Relaxed crystal structures

Tl2Cu2Zr3Se8 (C2/m), relaxed in r2SCAN+rVV10:
{"group": "C2/m", "cell": {"a": 14.438, "b": 3.829, "c": 14.386, "beta": 113.63}, "sites": [["Tl", "4i", 0.167, 0, 0.8006], ["Cu", "4i", 0.4567, 0, 0.8035], ["Zr", "2a", 0, 0, 0], ["Zr", "4i", 0.1569, 0, 0.38], ["Se", "4i", 0.1463, 0, 0.1897], ["Se", "4i", 0.1981, 0, 0.5803], ["Se", "4i", 0.3906, 0, 0.0433], ["Se", "4i", 0.4828, 0, 0.6484]]}

GaZrSe (P4/nmm), relaxed in r2SCAN+rVV10:
{"group": "P4/nmm", "origin": 2, "cell": {"a": 3.673, "c": 8.531}, "sites": [["Ga", "2a", 0.75, 0.25, 0], ["Zr", "2c", 0.25, 0.25, 0.272], ["Se", "2c", 0.25, 0.25, 0.6203]]}

ZrTeSe (P21/m), relaxed in r2SCAN+rVV10:
{"group": "P2_1/m", "cell": {"a": 6.743, "b": 3.894, "c": 6.601, "beta": 91.77}, "sites": [["Zr", "2e", 0.2408, 0.25, 0.0051], ["Te", "2e", 0.5915, 0.25, 0.2706], ["Se", "2e", 0.9088, 0.25, 0.7659]]}
